Relaxed structures from a DFT study of Ga on Al's site near the interface of amorphous Al2O3 on amorphous InGaZn4O7

They can include metastable forms and reference structures, such as a clean host or a free molecule. Learned potentials proposed many of the starting structures, and made any amorphous part.

A periodic cell (Al51Ga12In11O155Zn44, charge +1, net moment 1 μB), relaxed in r2SCAN:
273
Lattice="11 0 0 0 11 0 0 0 25.5228" pbc="T T T"
O 2.172 0.309 0.02
Al 3.614 1.344 0.063
Zn 3.567 4.384 0.055
Zn 0.548 1.329 0.191
O 5.515 3.886 0.183
O 8.557 7.754 0.19
Zn 2.276 6.93 0.34
Al 10.675 4.584 0.37
Zn 5.086 8.636 0.382
Ga 6.639 0.5 0.514
Zn 10.519 7.894 0.452
O 6.992 9.728 0.593
In 7.553 5.822 0.662
O 3.202 8.82 0.795
Zn 8.617 2.309 1.418
O 2.994 5.594 1.458
O 6.011 7.204 1.452
O 3.959 1.859 1.724
O 10.424 1.56 1.841
O 6.875 1.366 2.124
O 7.761 3.991 2.071
O 0.862 7.603 2.114
In 7.749 8.462 2.13
O 10.844 4.481 2.167
In 5.705 3.196 2.276
Zn 4.463 6.513 2.392
Zn 1.353 5.713 2.589
O 8.701 6.62 2.6
Zn 2.36 8.878 2.622
Zn 10.721 10.897 2.785
O 9.545 9.37 2.976
Ga 3.051 0.948 3.066
O 1.678 10.666 3.066
Zn 0.326 2.777 3.176
O 4.87 4.872 3.346
Zn 10.475 7.672 3.535
In 8.945 4.823 3.645
O 3.804 7.907 3.64
O 6.964 9.605 3.676
Zn 6.322 0.62 3.849
O 2.156 2.424 3.825
O 4.404 10.979 3.851
O 5.506 2.493 4.388
Zn 5.274 8.952 4.435
O 1.954 5.48 4.465
Ga 8.672 10.023 4.616
O 10.195 3.365 4.73
In 3.413 3.853 4.67
O 10.302 0.176 4.8
Zn 5.732 5.765 4.849
O 0.94 8.378 4.87
O 9.951 6.314 5.067
Zn 2.622 7.316 5.1
Zn 1.062 10.334 5.161
O 7.559 5.024 5.28
O 7.702 0.459 5.375
O 6.345 7.392 5.607
Zn 4.312 0.537 5.715
In 0.379 4.834 5.76
O 8.916 8.656 5.831
Zn 9.447 1.585 5.916
Ga 8.13 6.867 5.928
O 4.654 4.643 6.105
O 2.458 0.238 6.192
In 6.461 3.245 6.157
O 5.11 9.775 6.2
In 10.757 7.965 6.606
O 1.843 3.586 6.655
O 3.316 7.763 6.863
Zn 6.678 10.811 6.92
Zn 1.531 1.659 7.003
O 5.42 1.462 7.054
O 8.202 2.479 7.148
Zn 5.375 8.201 7.28
O 0.602 6.186 7.432
Zn 2.787 9.617 7.447
O 0.781 9.499 7.498
O 10.711 1.503 7.576
O 8.734 6.884 7.749
Zn 4.688 5.107 7.979
O 6.281 4.058 8.204
Zn 2.366 6.799 8.226
O 6.724 9.55 8.41
Ga 1.991 3.837 8.518
O 5.607 6.751 8.524
Zn 4.244 1.196 8.585
Zn 9.737 2.888 8.554
Zn 0.053 10.866 8.634
Zn 7.008 2.355 8.78
O 2.565 2.114 8.88
Zn 7.316 5.634 8.861
Zn 10.259 5.741 8.935
O 3.871 10.301 8.93
O 3.13 5.13 9.12
In 8.377 8.502 9.178
O 8.805 4.487 9.336
O 0.403 4.022 9.398
O 9.506 10.172 9.66
O 2.364 7.742 9.849
O 5.711 1.404 9.925
O 8.569 2.059 10.056
Zn 5.688 10.226 10.073
O 10.41 7.181 10.228
O 1.166 10.984 10.252
O 7.519 7.065 10.418
Zn 5.511 7.269 10.394
In 2.84 9.614 10.703
Ga 8.558 0.392 10.807
In 2.151 1.709 10.984
Ga 1.06 7.281 11.034
Ga 8.424 3.69 11.107
Zn 3.454 5.119 11.234
O 4.773 8.841 11.237
O 6.6 3.931 11.314
O 7.193 10.328 11.3
Ga 5.416 2.493 11.379
Zn 0.41 4.411 11.368
Zn 10.781 10.01 11.41
O 3.709 3.198 11.476
Zn 8.969 6.955 11.745
O 3.503 0.32 11.799
O 9.607 4.955 11.825
O 4.935 6.154 11.936
O 1.691 5.79 12.019
O 1.185 8.827 12.025
O 0.719 2.677 12.143
O 9.761 0.442 12.178
O 9.402 8.675 12.614
Zn 6.474 5.319 12.757
O 8.444 2.654 12.855
Zn 4.743 7.853 12.993
Zn 7.74 9.596 13.015
O 5.646 1.635 13.104
Ga 10.178 2.007 13.129
Al 4.133 0.543 13.406
O 8.006 6.258 13.588
Zn 0.005 8.598 13.681
Zn 9.661 5.288 13.786
O 3.006 7.547 13.856
Al 1.992 6.09 14.01
Ga 7.112 2.44 14.104
Zn 1.574 2.697 14.137
Zn 4.313 3.285 14.053
O 6.351 8.343 14.088
O 2.722 4.447 14.193
O 0.199 6.681 14.19
O 3.2 1.683 14.26
O 6.189 4.095 14.306
O 4.234 9.995 14.325
O 0.216 1.242 14.385
O 10.501 3.72 14.376
O 7.218 10.659 14.585
O 1.239 9.624 14.817
Al 2.862 8.927 14.937
Al 7.576 7.329 14.965
Al 5.798 9.782 15.252
Al 0.373 0.001 15.538
O 7.801 1.907 15.748
O 9.071 7.824 15.818
O 1.792 6.019 15.946
O 9.718 10.426 15.941
Al 8.138 0.199 15.964
Al 5.892 4.797 16.041
O 4.332 5.715 15.994
Al 0.154 6.732 16.025
O 4.606 3.272 16.121
Al 10.745 3.78 16.098
Al 2.945 4.466 16.119
O 1.484 3.272 16.226
O 6.801 6.397 16.211
O 5.343 0.175 16.541
O 10.095 5.422 16.568
O 3.188 8.426 16.586
O 6.402 8.918 16.69
O 0.925 0.539 17.036
O 7.403 4.173 16.954
Al 9.729 8.974 16.966
Al 4.863 1.81 17.073
O 0.329 8.198 17.058
O 9.851 2.865 17.238
Al 3.519 6.501 17.415
Al 1.613 2.014 17.5
Al 7.961 2.547 17.521
Al 8.552 5.374 17.54
O 7.751 0.039 17.713
Al 6.418 7.467 17.788
Al 1.917 8.653 17.822
O 3.297 1.599 17.872
O 3.05 4.74 17.908
Al 6.1 10.263 17.974
O 6.169 2.369 18.188
O 5.029 6.548 18.432
O 7.781 6.609 18.557
O 2.417 7.202 18.628
O 9.47 9.43 18.668
O 1.092 2.94 18.906
O 2.149 10.026 18.861
O 8.78 1.915 19.101
Al 10.199 3.075 19.103
O 9.171 4.58 19.09
O 5.95 8.827 19.062
Al 8.942 0.152 19.246
O 5.167 0.18 19.319
Ga 3.335 0.384 19.26
Al 2.5 4.182 19.462
Al 5.734 3.098 19.719
O 3.927 3.101 20.095
O 6.451 4.695 20.058
O 1.136 5.284 20.076
Al 5.189 5.936 20.084
Al 9.981 8.497 20.067
Al 8.175 5.616 20.154
O 0.706 8.391 20.179
O 10.645 0.245 20.278
Al 2.012 6.96 20.339
Al 1.147 10.132 20.445
O 9.315 6.988 20.473
O 3.569 5.579 20.642
Al 5.028 8.652 20.571
O 7.759 10.807 20.563
O 2.37 0.439 20.833
Al 6.12 0.363 20.893
O 10.543 3.023 20.944
O 3.297 8.34 20.986
O 5.894 2.088 21.162
O 5.848 7.168 21.193
Al 0.578 4.353 21.435
Al 10.741 1.426 21.683
O 9.506 9.174 21.658
O 5.275 10.001 21.658
Al 4.232 2.64 21.851
O 8.37 5.536 22.037
O 2.194 3.75 22.07
O 1.825 6.63 22.152
Al 9.018 7.289 22.2
Al 8.409 10.486 22.232
O 0.927 10.067 22.392
O 9.228 1.131 22.536
Al 3.282 5.337 22.517
Al 2.329 0.32 22.618
O 3.944 1.151 22.78
O 4.706 4.086 22.827
Al 2.961 8.072 22.756
O 6.826 0.328 22.989
O 1.044 1.616 22.982
O 10.793 4.798 22.982
O 7.625 7.924 23.027
Al 5.963 7.22 23.09
O 4.201 6.834 23.172
O 10.421 7.482 23.297
O 7.548 3.379 23.416
Al 8.957 4.573 23.353
Al 10.601 9.301 23.398
Al 5.053 10.572 23.39
O 3.244 9.848 23.509
Al 7.891 1.66 23.558
Al 0.807 6.351 23.669
Al 1.634 3.267 23.798
O 8.951 9.948 23.908
Al 6.033 4.215 24.008
O 2.28 5.095 24.112
O 5.747 8.875 24.1
O 6.515 5.881 24.227
O 1.924 7.866 24.235
Al 7.692 8.886 24.564
O 3.01 2.731 24.785
Al 2.11 9.561 25.031
O 5.043 0.416 25.094
O 0.392 3.166 25.14
O 9.071 4.738 25.14
O 0.285 9.535 25.115
O 8.015 1.47 25.285
O 0.346 6.145 25.45

A periodic cell (Al51Ga12In11O155Zn44, charge +2), relaxed in r2SCAN:
273
Lattice="11 0 0 0 11 0 0 0 25.5228" pbc="T T T"
O 2.176 0.308 0.034
Al 3.616 1.343 0.065
Zn 3.571 4.379 0.06
Zn 0.552 1.33 0.185
O 5.519 3.891 0.184
O 8.559 7.756 0.197
Zn 2.301 6.914 0.312
Al 10.679 4.587 0.371
Zn 10.527 7.896 0.448
Zn 5.091 8.64 0.384
Ga 6.644 0.503 0.509
O 6.992 9.729 0.598
In 7.552 5.827 0.657
O 3.206 8.813 0.792
Zn 8.619 2.317 1.407
O 2.998 5.595 1.461
O 6.017 7.208 1.465
O 3.964 1.862 1.726
O 10.426 1.567 1.839
O 6.881 1.369 2.12
O 7.764 4.003 2.068
O 0.855 7.611 2.122
In 7.752 8.47 2.134
O 10.842 4.487 2.172
In 5.712 3.199 2.271
Zn 4.465 6.512 2.395
Zn 1.351 5.725 2.582
O 8.711 6.64 2.627
Zn 2.361 8.873 2.609
Zn 10.717 10.903 2.771
O 9.544 9.381 2.989
Ga 3.052 0.953 3.061
O 1.679 10.667 3.066
Zn 0.324 2.782 3.176
O 4.867 4.866 3.352
Zn 10.467 7.668 3.532
In 8.946 4.826 3.643
O 3.805 7.909 3.643
O 6.966 9.626 3.688
Zn 6.328 0.623 3.844
O 2.154 2.422 3.833
O 4.404 10.986 3.86
O 5.541 2.481 4.379
Zn 5.277 8.95 4.431
O 1.946 5.489 4.468
Ga 8.684 10.025 4.625
O 10.192 3.366 4.737
In 3.397 3.867 4.666
O 10.309 0.185 4.804
Zn 5.734 5.763 4.849
O 0.94 8.388 4.877
O 9.947 6.324 5.085
Zn 2.62 7.324 5.101
Zn 1.082 10.344 5.12
O 7.559 5.025 5.282
O 7.716 0.468 5.386
O 6.345 7.392 5.606
Zn 4.307 0.532 5.721
In 0.373 4.838 5.764
Zn 9.448 1.583 5.92
Ga 8.135 6.868 5.928
O 8.911 8.668 5.854
In 6.465 3.244 6.147
O 4.656 4.628 6.103
O 2.453 0.225 6.2
O 5.117 9.774 6.198
In 10.762 7.972 6.606
O 1.836 3.583 6.656
O 3.321 7.766 6.869
Zn 6.679 10.809 6.918
Zn 1.525 1.657 6.992
O 5.42 1.458 7.055
O 8.205 2.476 7.15
Zn 5.372 8.196 7.277
O 0.603 6.189 7.439
Zn 2.772 9.612 7.458
O 10.706 1.498 7.575
O 0.785 9.47 7.552
O 8.724 6.876 7.756
Zn 4.689 5.096 7.975
O 6.29 4.054 8.198
Zn 2.364 6.8 8.232
O 6.71 9.548 8.412
Ga 1.988 3.831 8.517
O 5.607 6.743 8.52
Zn 4.239 1.197 8.584
Zn 9.745 2.889 8.562
Zn 0.046 10.863 8.639
Zn 7.005 2.348 8.776
O 2.555 2.104 8.881
Zn 7.317 5.631 8.855
Zn 10.259 5.744 8.933
O 3.865 10.301 8.938
O 3.132 5.122 9.116
In 8.37 8.499 9.169
O 8.805 4.489 9.341
O 0.4 4.017 9.398
O 9.498 10.167 9.663
O 5.708 1.402 9.923
O 2.382 7.724 9.868
O 8.564 2.057 10.05
Zn 5.683 10.227 10.072
O 10.411 7.175 10.239
O 1.152 10.978 10.267
O 7.516 7.066 10.417
Zn 5.508 7.264 10.389
In 2.835 9.608 10.709
Ga 8.551 0.392 10.801
In 2.15 1.706 10.986
Ga 1.062 7.273 11.039
Ga 8.417 3.685 11.109
Zn 3.454 5.118 11.227
O 4.778 8.841 11.234
O 6.594 3.929 11.312
O 7.186 10.326 11.297
Ga 5.411 2.49 11.379
Zn 0.407 4.405 11.367
Zn 10.77 10.001 11.415
O 3.704 3.195 11.476
Zn 8.967 6.949 11.741
O 3.498 0.313 11.802
O 9.603 4.946 11.827
O 4.934 6.156 11.932
O 1.69 5.781 12.022
O 1.179 8.824 12.028
O 0.714 2.671 12.145
O 9.75 0.436 12.177
O 9.407 8.68 12.611
O 8.439 2.644 12.849
Zn 6.472 5.315 12.755
Zn 4.749 7.855 12.993
Zn 7.741 9.601 13.013
O 5.638 1.634 13.104
Ga 10.174 2.003 13.129
Al 4.13 0.536 13.409
O 8.008 6.261 13.58
Zn 0.009 8.593 13.69
Zn 9.657 5.278 13.787
O 3.01 7.539 13.855
Al 1.989 6.082 14
Ga 7.11 2.431 14.103
Zn 1.572 2.691 14.133
Zn 4.313 3.277 14.054
O 6.36 8.353 14.078
O 2.72 4.439 14.191
O 0.194 6.676 14.184
O 3.197 1.676 14.265
O 6.189 4.091 14.306
O 4.236 9.988 14.329
O 0.218 1.228 14.379
O 10.493 3.707 14.376
O 7.219 10.671 14.578
O 1.246 9.618 14.826
Al 2.869 8.916 14.942
Al 7.573 7.33 14.96
Al 5.805 9.789 15.252
Al 0.369 10.99 15.537
O 7.808 1.912 15.745
O 9.072 7.806 15.815
O 1.785 6.013 15.936
O 9.715 10.413 15.934
Al 8.141 0.202 15.962
Al 5.895 4.79 16.041
O 4.324 5.703 16.001
Al 0.148 6.729 16.021
O 4.602 3.271 16.119
Al 10.744 3.772 16.098
Al 2.927 4.465 16.112
O 1.481 3.265 16.224
O 6.754 6.409 16.185
O 5.346 0.174 16.539
O 10.104 5.412 16.568
O 3.186 8.406 16.591
O 6.427 8.926 16.684
O 0.897 0.554 17.042
O 7.414 4.184 16.952
Al 9.719 8.964 16.968
Al 4.862 1.808 17.073
O 0.324 8.194 17.055
O 9.851 2.865 17.246
Al 3.517 6.512 17.415
Al 1.615 2.021 17.511
Al 7.96 2.544 17.523
Al 8.583 5.355 17.561
O 7.755 0.056 17.711
Al 6.417 7.466 17.779
Al 1.907 8.644 17.826
O 3.295 1.589 17.866
O 3.037 4.744 17.903
Al 6.109 10.267 17.975
O 6.168 2.381 18.18
O 5.029 6.54 18.426
O 7.788 6.606 18.532
O 2.414 7.198 18.631
O 9.464 9.435 18.663
O 2.138 10.039 18.838
O 1.097 2.947 18.912
O 8.774 1.923 19.108
Al 10.201 3.073 19.117
O 9.182 4.582 19.107
O 5.939 8.825 19.05
Al 8.943 0.158 19.249
O 5.176 0.188 19.317
Ga 3.344 0.38 19.262
Al 2.507 4.19 19.479
Al 5.741 3.101 19.719
O 3.933 3.103 20.089
O 6.456 4.7 20.054
O 1.133 5.288 20.078
Al 5.19 5.938 20.084
Al 9.975 8.504 20.065
Al 8.171 5.618 20.162
O 0.702 8.396 20.165
O 10.644 0.251 20.272
Al 2.004 6.963 20.342
Al 1.141 10.137 20.441
O 9.294 7.001 20.467
O 3.568 5.576 20.636
Al 5.027 8.654 20.568
O 7.759 10.803 20.561
O 2.373 0.432 20.826
Al 6.125 0.367 20.904
O 10.547 3.022 20.95
O 3.292 8.344 20.978
O 5.9 2.094 21.161
O 5.849 7.171 21.189
Al 0.579 4.356 21.439
Al 10.743 1.424 21.689
O 9.511 9.178 21.659
O 5.272 10.001 21.655
Al 4.238 2.644 21.851
O 8.376 5.539 22.038
O 2.197 3.754 22.068
O 1.825 6.633 22.151
Al 9.017 7.294 22.2
Al 8.409 10.486 22.233
O 0.926 10.072 22.385
O 9.229 1.131 22.534
Al 3.285 5.341 22.519
Al 2.332 0.321 22.614
O 3.948 1.153 22.773
O 4.709 4.092 22.824
Al 2.959 8.078 22.752
O 6.824 0.332 22.98
O 1.05 1.617 22.983
O 10.797 4.8 22.985
O 7.625 7.927 23.027
Al 5.963 7.226 23.09
O 4.201 6.842 23.165
O 10.421 7.485 23.298
O 7.55 3.385 23.416
Al 8.961 4.575 23.355
Al 10.601 9.305 23.397
Al 5.053 10.573 23.389
O 3.243 9.853 23.507
Al 7.891 1.664 23.552
Al 0.805 6.354 23.667
Al 1.639 3.269 23.798
O 8.95 9.95 23.91
Al 6.035 4.22 24.006
O 2.287 5.1 24.114
O 5.749 8.879 24.101
O 6.512 5.888 24.229
O 1.923 7.871 24.23
Al 7.694 8.886 24.566
O 3.015 2.73 24.783
Al 2.111 9.562 25.033
O 5.045 0.417 25.093
O 0.397 3.17 25.141
O 9.074 4.742 25.142
O 0.286 9.54 25.114
O 8.017 1.472 25.279
O 0.354 6.147 25.452

A periodic cell (Al51Ga12In11O155Zn44, charge -1, net moment 1 μB), relaxed in r2SCAN:
273
Lattice="11 0 0 0 11 0 0 0 25.5228" pbc="T T T"
Al 3.605 1.342 0.039
Zn 3.548 4.384 0.058
Zn 0.541 1.327 0.225
O 5.497 3.874 0.165
O 8.546 7.743 0.17
Al 10.663 4.57 0.361
Zn 2.211 6.971 0.408
Zn 5.068 8.621 0.385
Ga 6.619 0.484 0.519
Zn 10.492 7.881 0.481
O 6.983 9.714 0.582
In 7.542 5.796 0.678
O 3.186 8.84 0.79
Zn 8.599 2.282 1.435
O 2.977 5.591 1.445
O 5.985 7.19 1.423
O 3.939 1.849 1.695
O 10.405 1.534 1.832
O 6.853 1.351 2.12
O 7.736 3.961 2.06
O 10.836 4.46 2.146
O 0.866 7.584 2.093
In 7.732 8.435 2.134
In 5.677 3.183 2.289
Zn 4.45 6.503 2.4
O 8.654 6.567 2.54
Zn 1.345 5.671 2.607
Zn 2.356 8.888 2.653
Zn 10.722 10.879 2.815
O 9.537 9.339 2.965
O 1.672 10.673 3.014
Ga 3.044 0.945 3.064
Zn 0.32 2.76 3.177
O 4.86 4.865 3.341
In 8.93 4.801 3.639
Zn 10.5 7.679 3.553
O 3.793 7.902 3.629
O 6.953 9.576 3.666
O 2.153 2.427 3.802
O 4.409 10.966 3.809
Zn 6.324 0.608 3.854
O 5.469 2.487 4.406
O 1.94 5.463 4.467
Zn 5.245 8.973 4.451
Ga 8.655 10.01 4.62
O 10.184 3.347 4.713
In 3.411 3.838 4.709
O 10.291 0.156 4.799
Zn 5.737 5.763 4.841
O 0.945 8.386 4.847
O 9.944 6.319 5.028
Zn 2.612 7.285 5.094
O 7.56 5.016 5.278
Zn 1.031 10.333 5.26
O 7.677 0.441 5.357
O 6.366 7.399 5.571
Zn 4.341 0.596 5.674
In 0.36 4.817 5.774
O 8.929 8.657 5.844
Zn 9.452 1.599 5.896
Ga 8.143 6.865 5.916
O 4.665 4.671 6.111
O 2.489 0.284 6.158
In 6.469 3.255 6.183
O 5.048 9.785 6.22
In 10.781 7.971 6.61
O 1.878 3.596 6.662
O 3.298 7.73 6.837
Zn 6.657 10.808 6.915
Zn 1.552 1.672 7.011
O 5.437 1.476 7.06
O 8.224 2.479 7.143
Zn 5.39 8.158 7.241
O 0.602 6.19 7.441
O 0.831 9.546 7.42
Zn 2.92 9.634 7.357
O 10.741 1.503 7.586
O 8.739 6.869 7.743
Zn 4.703 5.129 7.989
O 6.271 4.046 8.226
Zn 2.378 6.813 8.23
O 6.776 9.618 8.428
Zn 9.728 2.891 8.521
Ga 2.006 3.853 8.525
O 5.614 6.77 8.547
Zn 4.26 1.204 8.575
Zn 0.087 10.858 8.621
Zn 7.015 2.342 8.774
Zn 7.324 5.635 8.841
O 2.6 2.143 8.916
Zn 10.269 5.736 8.932
O 3.885 10.319 8.927
In 8.378 8.51 9.135
O 3.144 5.138 9.153
O 8.82 4.486 9.347
O 0.427 4.022 9.422
O 9.551 10.149 9.684
O 5.712 1.406 9.941
O 2.388 7.742 9.863
O 8.589 2.054 10.064
Zn 5.722 10.241 10.068
O 10.451 7.159 10.248
O 1.189 10.986 10.252
O 7.547 7.097 10.431
Zn 5.545 7.301 10.397
In 2.868 9.63 10.677
Ga 8.589 0.383 10.807
In 2.163 1.719 10.984
Ga 1.095 7.278 11.049
Ga 8.449 3.695 11.09
Zn 3.486 5.131 11.21
O 6.629 3.921 11.344
O 4.785 8.863 11.253
O 7.203 10.376 11.343
Ga 5.442 2.49 11.385
Zn 0.429 4.421 11.37
Zn 10.81 9.998 11.392
O 3.744 3.212 11.58
Zn 9 6.965 11.726
O 3.492 0.33 11.825
O 9.624 4.955 11.841
O 4.954 6.159 11.947
O 1.208 8.825 12.042
O 1.718 5.791 12.054
O 9.8 0.434 12.182
O 0.743 2.684 12.17
O 9.415 8.658 12.653
Zn 6.496 5.329 12.75
O 8.467 2.654 12.876
Zn 4.746 7.862 12.975
Zn 7.758 9.594 13.011
O 5.655 1.632 13.128
Ga 10.194 1.997 13.122
Al 4.134 0.553 13.42
O 8.014 6.251 13.611
Zn 0.032 8.598 13.68
Zn 9.675 5.3 13.786
O 3.024 7.55 13.881
Zn 4.307 3.299 13.973
Al 2.014 6.091 14.009
Ga 7.122 2.444 14.103
Zn 1.581 2.7 14.139
O 6.347 8.338 14.1
O 2.724 4.45 14.224
O 0.232 6.684 14.232
O 3.209 1.686 14.297
O 6.194 4.095 14.307
O 4.239 10.004 14.338
O 0.204 1.266 14.424
O 10.527 3.747 14.389
O 7.231 10.642 14.602
O 1.251 9.637 14.83
Al 2.873 8.938 14.941
Al 7.574 7.327 14.965
Al 5.803 9.773 15.247
Al 0.38 0.007 15.549
O 7.801 1.901 15.759
O 9.038 7.835 15.848
Al 8.143 0.195 15.97
Al 5.898 4.788 16.028
O 4.349 5.71 16.002
O 1.841 6.032 15.996
O 9.728 10.432 15.959
O 4.609 3.27 16.115
Al 10.757 3.785 16.105
Al 2.98 4.439 16.126
Al 0.202 6.719 16.055
O 1.492 3.275 16.245
O 6.814 6.388 16.224
O 5.345 0.175 16.545
O 10.114 5.432 16.595
O 3.19 8.441 16.595
O 6.363 8.908 16.698
O 7.409 4.171 16.948
Al 9.731 8.973 16.968
O 0.932 0.535 17.054
Al 4.863 1.81 17.059
O 0.333 8.201 17.065
O 9.857 2.867 17.239
Al 3.491 6.492 17.396
Al 1.617 2.013 17.508
Al 7.964 2.553 17.515
Al 8.541 5.391 17.527
O 7.749 0.015 17.717
Al 6.402 7.461 17.788
Al 1.921 8.66 17.824
O 3.302 1.595 17.875
O 3.067 4.721 17.921
Al 6.091 10.257 17.974
O 6.171 2.364 18.181
O 5.005 6.56 18.433
O 7.763 6.604 18.568
O 2.402 7.197 18.624
O 9.476 9.425 18.672
O 1.091 2.932 18.917
O 2.154 10.023 18.873
O 8.779 1.906 19.089
Al 10.194 3.075 19.097
O 9.157 4.575 19.081
O 5.957 8.825 19.072
Al 8.937 0.142 19.241
O 5.167 0.175 19.326
Ga 3.337 0.386 19.269
Al 2.502 4.178 19.475
Al 5.728 3.083 19.712
O 6.437 4.683 20.046
O 3.924 3.08 20.096
O 1.123 5.283 20.066
Al 8.165 5.611 20.149
Al 5.177 5.925 20.072
Al 9.981 8.488 20.067
O 0.705 8.39 20.183
O 10.642 0.244 20.276
Al 2.005 6.956 20.336
O 9.319 6.976 20.467
Al 1.143 10.131 20.452
O 3.558 5.56 20.631
Al 5.026 8.636 20.569
O 7.759 10.801 20.56
O 2.369 0.429 20.84
Al 6.121 0.351 20.906
O 10.523 3.023 20.936
O 3.296 8.322 20.981
O 5.897 2.079 21.158
O 5.844 7.149 21.185
Al 0.563 4.353 21.427
O 9.499 9.166 21.649
Al 10.731 1.427 21.678
O 5.271 9.983 21.654
Al 4.236 2.625 21.85
O 2.18 3.746 22.045
O 8.357 5.53 22.024
O 1.82 6.623 22.144
Al 9.014 7.281 22.194
Al 8.407 10.476 22.229
O 0.914 10.065 22.396
O 9.22 1.126 22.532
Al 3.271 5.322 22.512
Al 2.317 0.316 22.631
O 3.943 1.136 22.772
O 4.7 4.077 22.811
Al 2.961 8.053 22.757
O 6.819 0.317 22.969
O 1.037 1.622 22.955
O 10.775 4.793 22.967
O 7.618 7.923 23.011
Al 5.961 7.203 23.086
O 4.199 6.813 23.157
Al 8.939 4.569 23.348
O 10.421 7.473 23.279
O 7.535 3.367 23.399
Al 10.596 9.286 23.407
Al 5.044 10.545 23.388
O 3.24 9.826 23.489
Al 7.88 1.65 23.557
Al 0.809 6.343 23.673
Al 1.626 3.262 23.786
O 8.944 9.938 23.901
Al 6.02 4.205 24.005
O 2.261 5.079 24.09
O 5.735 8.857 24.092
O 6.521 5.866 24.207
O 1.928 7.845 24.236
Al 7.683 8.873 24.564
O 3.015 2.733 24.753
Al 2.099 9.55 25.021
O 5.032 0.4 25.076
O 0.388 3.156 25.124
O 9.059 4.721 25.126
O 0.277 9.506 25.112
O 7.991 1.456 25.279
O 0.324 6.134 25.435
O 2.156 0.317 25.451
